Relaxed surfaces of ZrTi2Ge (Cmcm)

Miller indices refer to the conventional cell with roughly a = 3.9 Å, b = 19.4 Å, c = 3.9 Å. A slab's termination, or an adsorbate's site, needn't be the most stable one. Unless it was free, the lattice is the bulk crystal's, which may come from another functional.

A (001) slab (4 Ge, 8 Ti and 4 Zr atoms), relaxed in r2SCAN:
16
Lattice="3.8531 0 0 -1.9265 9.7508 0 0 0 20.7655" pbc="T T F"
Ti 1.927 1.216 7.473
Ge 0 6.613 7.504
Ti 1.927 8.446 7.45
Zr 0 3.816 7.659
Ti 0 8.641 9.317
Ti 0 1.132 9.376
Zr 1.927 5.927 9.416
Ge 1.927 3.073 9.454
Zr 0 3.824 11.35
Ge 0 6.678 11.312
Ti 1.927 1.109 11.448
Ti 1.927 8.619 11.39
Zr 1.927 5.935 13.106
Ti 0 1.305 13.315
Ge 1.927 3.138 13.262
Ti 0 8.535 13.293

A (001) slab with H added as an adsorbate (8 Ge, 1 H, 16 Ti and 8 Zr atoms, net moment 2.3 μB), relaxed in r2SCAN with the first 16 atoms held:
33
Lattice="7.7061 0 0 -1.9265 9.7508 0 0 0 20.7655" pbc="T T F"
Ti 1.927 1.216 6.223
Ti 5.78 1.216 6.223
Ti 1.927 8.446 6.2
Ti 5.78 8.446 6.2
Ge 0 6.613 6.254
Ge 3.853 6.613 6.254
Zr 0 3.816 6.409
Zr 3.853 3.816 6.409
Ti 0 1.132 8.126
Ti 3.853 1.132 8.126
Ti 0 8.641 8.067
Ti 3.853 8.641 8.067
Ge 1.927 3.073 8.204
Ge 5.78 3.073 8.204
Zr 1.927 5.927 8.166
Zr 5.78 5.927 8.166
Ge 0 6.694 9.993
Zr -0.001 3.837 10.09
Zr 3.854 3.822 10.099
Ge 3.853 6.653 10.115
Ti 1.926 1.128 10.195
Ti 5.781 1.129 10.203
Ti 1.935 8.618 10.167
Ti 5.771 8.618 10.164
Zr 1.818 5.957 11.881
Zr 5.889 5.957 11.88
Ti 3.85 1.304 12.043
Ge 1.93 3.149 12.006
Ge 5.775 3.15 12.008
Ti 0.003 1.318 12.05
Ti -0.001 8.458 12.056
Ti 3.855 8.502 12.053
H 0 6.622 12.922

A (001) slab with H added as an adsorbate (8 Ge, 1 H, 16 Ti and 8 Zr atoms, net moment 0.5 μB), relaxed in r2SCAN with the first 16 atoms held:
33
Lattice="7.7061 0 0 -1.9265 9.7508 0 0 0 20.7655" pbc="T T F"
Ti 1.927 1.216 6.223
Ti 5.78 1.216 6.223
Ti 1.927 8.446 6.2
Ti 5.78 8.446 6.2
Ge 0 6.613 6.254
Ge 3.853 6.613 6.254
Zr 0 3.816 6.409
Zr 3.853 3.816 6.409
Ti 0 1.132 8.126
Ti 3.853 1.132 8.126
Ti 0 8.641 8.067
Ti 3.853 8.641 8.067
Ge 1.927 3.073 8.204
Ge 5.78 3.073 8.204
Zr 1.927 5.927 8.166
Zr 5.78 5.927 8.166
Zr 0.004 3.822 10.097
Zr 3.849 3.822 10.102
Ge -0.008 6.671 10.052
Ge 3.861 6.672 10.052
Ti 5.781 8.616 10.134
Ti 1.935 1.116 10.198
Ti 5.771 1.118 10.192
Ti 1.926 8.601 10.19
Zr 1.927 5.893 11.825
Zr 5.779 5.926 11.849
Ge 1.914 3.125 12.016
Ge 5.792 3.133 12.012
Ti -0.072 8.518 12.041
Ti 3.926 8.524 12.039
Ti -0.005 1.264 12.064
Ti 3.859 1.344 12.072
H 1.926 8.039 12.114

A (001) slab with H added as an adsorbate (8 Ge, 1 H, 16 Ti and 8 Zr atoms, net moment 0.6 μB), relaxed in r2SCAN with the first 16 atoms held:
33
Lattice="7.7061 0 0 -1.9265 9.7508 0 0 0 20.7655" pbc="T T F"
Ti 1.927 1.216 6.223
Ti 5.78 1.216 6.223
Ti 1.927 8.446 6.2
Ti 5.78 8.446 6.2
Ge 0 6.613 6.254
Ge 3.853 6.613 6.254
Zr 0 3.816 6.409
Zr 3.853 3.816 6.409
Ti 0 1.132 8.126
Ti 3.853 1.132 8.126
Ti 0 8.641 8.067
Ti 3.853 8.641 8.067
Ge 1.927 3.073 8.204
Ge 5.78 3.073 8.204
Zr 1.927 5.927 8.166
Zr 5.78 5.927 8.166
Zr 0.002 3.824 10.1
Zr 3.851 3.825 10.092
Ge 0.003 6.677 10.064
Ge 3.849 6.676 10.067
Ti 5.778 8.614 10.136
Ti 1.903 1.128 10.176
Ti 5.802 1.13 10.174
Ti 1.927 8.625 10.195
Zr 1.924 5.872 11.847
Zr 5.782 5.926 11.856
Ti 3.86 1.263 12.035
Ge 1.934 3.109 12.014
Ge 5.772 3.124 12.009
Ti -0.056 8.521 12.046
Ti 3.909 8.521 12.049
Ti -0.007 1.273 12.063
H 1.927 8.984 12.168
